Relaxed structures from a DFT study of SiH3SiH2 adsorbed on Co/Si-terminated CoSi(100)

They can include metastable forms and reference structures, such as a clean host or a free molecule. Learned potentials proposed many of the starting structures, and made any amorphous part.

A slab (Co48H5Si50), relaxed in rev-vdW-DF2 with the first 48 atoms held:
103
Lattice="12.4992 0 0 -3.1248 9.3744 0 0 0 22.5" pbc="T T F"
Co 0 2.219 6
Co 6.25 2.219 6
Co 3.125 5.344 6
Co 9.374 5.344 6
Co 0 8.469 6
Co 6.25 8.469 6
Si 0.983 0 6.055
Si 7.232 0 6.055
Si 4.107 3.125 6.055
Si 10.357 3.125 6.055
Si 0.983 6.25 6.055
Si 7.232 6.25 6.055
Si 4.687 0.58 6.874
Si 10.937 0.58 6.874
Co 2.468 1.562 6.929
Co 8.718 1.562 6.929
Si 1.562 3.704 6.874
Si 7.812 3.704 6.874
Co -0.657 4.687 6.929
Co 5.593 4.687 6.929
Si -1.562 6.829 6.874
Si 4.687 6.829 6.874
Co 2.468 7.812 6.929
Co 8.718 7.812 6.929
Co 4.687 2.468 8.21
Co 10.937 2.468 8.21
Co 1.562 5.593 8.21
Co 7.812 5.593 8.21
Co -1.562 8.718 8.21
Co 4.687 8.718 8.21
Si 0.58 1.562 8.264
Si 6.829 1.562 8.264
Si 3.704 4.687 8.264
Si 9.954 4.687 8.264
Si 0.58 7.812 8.264
Si 6.829 7.812 8.264
Co 5.344 0 9.139
Co 11.594 0 9.139
Si 3.125 0.983 9.084
Si 9.374 0.983 9.084
Co 2.219 3.125 9.139
Co 8.469 3.125 9.139
Si 0 4.107 9.084
Si 6.25 4.107 9.084
Co -0.906 6.25 9.139
Co 5.344 6.25 9.139
Si 3.125 7.232 9.084
Si 9.374 7.232 9.084
Co 0.017 2.219 10.42
Co 6.263 2.223 10.429
Co 3.134 5.341 10.421
Co 9.382 5.349 10.439
Co 0.013 8.458 10.422
Co 6.256 8.463 10.415
Si 0.983 0.001 10.494
Si 7.23 0.001 10.48
Si 4.106 3.129 10.497
Si 10.363 3.126 10.489
Si 0.988 6.242 10.499
Si 7.235 6.247 10.502
Si 4.689 0.558 11.305
Si 10.955 0.582 11.299
Co 2.48 1.532 11.308
Co 8.727 1.544 11.287
Si 1.578 3.69 11.305
Si 7.824 3.7 11.303
Co -0.626 4.651 11.314
Co 5.601 4.683 11.331
Si -1.541 6.812 11.299
Si 4.696 6.814 11.312
Co 2.489 7.78 11.312
Co 8.722 7.807 11.357
Co 4.716 2.466 12.603
Co 10.98 2.467 12.602
Co 1.634 5.612 12.626
Co -1.511 8.723 12.598
Co 4.719 8.746 12.598
Co 7.889 5.605 12.679
Si 6.82 7.856 12.733
Si 6.857 1.528 12.841
Si 10.012 4.638 12.849
Si 0.61 7.793 12.848
Si 0.61 1.527 12.888
Si 3.756 4.672 12.895
Si 9.427 0.969 13.441
Co 2.216 3.067 13.402
Co 8.447 3.075 13.421
Si 6.31 3.99 13.428
Co -0.891 6.179 13.398
Co 2.214 9.304 13.421
Si 3.208 0.931 13.473
Si 0.112 4.051 13.472
Co 5.421 6.179 13.514
Si 3.237 7.192 13.469
Si 9.502 7.156 13.474
Co 8.459 9.294 13.53
H 11.866 0.457 14.941
Si 7.241 6.133 14.898
H 5.484 6.323 15.08
Si 8.002 8.328 15.571
H 7.502 5.077 15.94
H 6.835 8.943 16.297
H 9.085 8.129 16.59

A slab (Co48H5Si50), relaxed in rev-vdW-DF2 with the first 48 atoms held:
103
Lattice="12.4992 0 0 -3.1248 9.3744 0 0 0 22.5" pbc="T T F"
Co 0 2.219 6
Co 6.25 2.219 6
Co 3.125 5.344 6
Co 9.374 5.344 6
Co 0 8.469 6
Co 6.25 8.469 6
Si 0.983 0 6.055
Si 7.232 0 6.055
Si 4.107 3.125 6.055
Si 10.357 3.125 6.055
Si 0.983 6.25 6.055
Si 7.232 6.25 6.055
Si 4.687 0.58 6.874
Si 10.937 0.58 6.874
Co 2.468 1.562 6.929
Co 8.718 1.562 6.929
Si 1.562 3.704 6.874
Si 7.812 3.704 6.874
Co -0.657 4.687 6.929
Co 5.593 4.687 6.929
Si -1.562 6.829 6.874
Si 4.687 6.829 6.874
Co 2.468 7.812 6.929
Co 8.718 7.812 6.929
Co 4.687 2.468 8.21
Co 10.937 2.468 8.21
Co 1.562 5.593 8.21
Co 7.812 5.593 8.21
Co -1.562 8.718 8.21
Co 4.687 8.718 8.21
Si 0.58 1.562 8.264
Si 6.829 1.562 8.264
Si 3.704 4.687 8.264
Si 9.954 4.687 8.264
Si 0.58 7.812 8.264
Si 6.829 7.812 8.264
Co 5.344 0 9.139
Co 11.594 0 9.139
Si 3.125 0.983 9.084
Si 9.374 0.983 9.084
Co 2.219 3.125 9.139
Co 8.469 3.125 9.139
Si 0 4.107 9.084
Si 6.25 4.107 9.084
Co -0.906 6.25 9.139
Co 5.344 6.25 9.139
Si 3.125 7.232 9.084
Si 9.374 7.232 9.084
Co 0.001 2.212 10.423
Co 6.269 2.212 10.429
Co 3.136 5.34 10.421
Co 9.381 5.354 10.438
Co 0.019 8.468 10.421
Co 6.259 8.466 10.419
Si 4.114 3.132 10.486
Si 10.354 3.129 10.494
Si 0.982 6.246 10.489
Si 7.231 6.26 10.508
Si -2.133 9.369 10.48
Si 4.109 9.37 10.493
Si 4.707 0.56 11.299
Si 10.937 0.586 11.289
Co 8.747 1.547 11.304
Co 2.498 1.56 11.317
Si 1.575 3.694 11.313
Si 7.812 3.702 11.309
Co -0.655 4.655 11.317
Co 5.607 4.66 11.306
Si -1.558 6.817 11.306
Si 4.694 6.809 11.303
Co 2.488 7.775 11.314
Co 8.71 7.832 11.357
Co 4.731 2.478 12.595
Co 1.593 5.588 12.597
Co 7.851 5.619 12.632
Co -1.507 8.721 12.593
Co 4.726 8.722 12.611
Si 0.658 1.497 12.725
Co 10.998 2.451 12.699
Si 6.843 1.55 12.845
Si 9.971 4.683 12.849
Si 0.615 7.776 12.849
Si 3.72 4.647 12.879
Si 6.867 7.787 12.896
Si 9.38 0.905 13.42
Co 8.457 3.063 13.418
Co -0.926 6.208 13.42
Co 5.325 6.19 13.406
Co 2.22 9.306 13.403
Si 3.242 0.905 13.463
Co 2.229 2.991 13.532
Si 0.05 4.099 13.469
Si 6.332 4.07 13.471
Si 3.216 7.164 13.473
Si 9.466 7.214 13.498
Co 8.476 9.356 13.523
Si 11.533 1.803 14.924
H 2.709 3.37 14.94
H 11.685 0.046 15.092
Si 1.243 2.56 15.577
H 10.459 1.99 15.966
H 1.835 1.432 16.378
H 1.046 3.693 16.544
